Relaxed surfaces of RbTi4N5 (R-3m)

Miller indices refer to the conventional cell with roughly a = 3.0 Å, c = 41.7 Å. A slab's termination, or an adsorbate's site, needn't be the most stable one. Unless it was free, the lattice is the bulk crystal's, which may come from another functional.

A (0001) slab (10 N, 2 Rb and 8 Ti atoms), relaxed in r2SCAN with the first 10 atoms held:
20
Lattice="3.0403 0 0 0 5.266 0 0 0 29.8012" pbc="T T F"
N 0 0 12.493
N 1.52 2.633 12.493
Ti 0 1.755 13.722
Ti 1.52 4.388 13.722
N 1.52 0.878 14.901
N 0 3.511 14.901
Ti 0 0 16.079
Ti 1.52 2.633 16.079
N 0 1.755 17.308
N 1.52 4.388 17.308
Rb 0 0.035 8.055
N 1.52 4.4 10.224
N 0 1.743 10.251
Ti 1.52 0.889 11.15
Ti 0 3.497 11.087
Ti 1.52 0.866 18.651
Ti 0 3.524 18.714
N 0 0.013 19.55
N 1.52 2.621 19.577
Rb 0 1.72 21.747

A (0001) slab (5 N, 1 Rb and 4 Ti atoms), relaxed in r2SCAN with the first 3 atoms held:
10
Lattice="3.0403 0 0 -1.5202 2.633 0 0 0 27.5257" pbc="T T F"
N 0 0 12.493
Ti 0 1.755 13.722
N 1.52 0.878 14.901
Rb 0 0 8.17
N 0 1.755 10.197
Ti 1.52 0.878 11.212
Ti 0 0 16.139
N 0 1.755 17.245
Ti 1.52 0.878 18.791
N 0 0 19.513
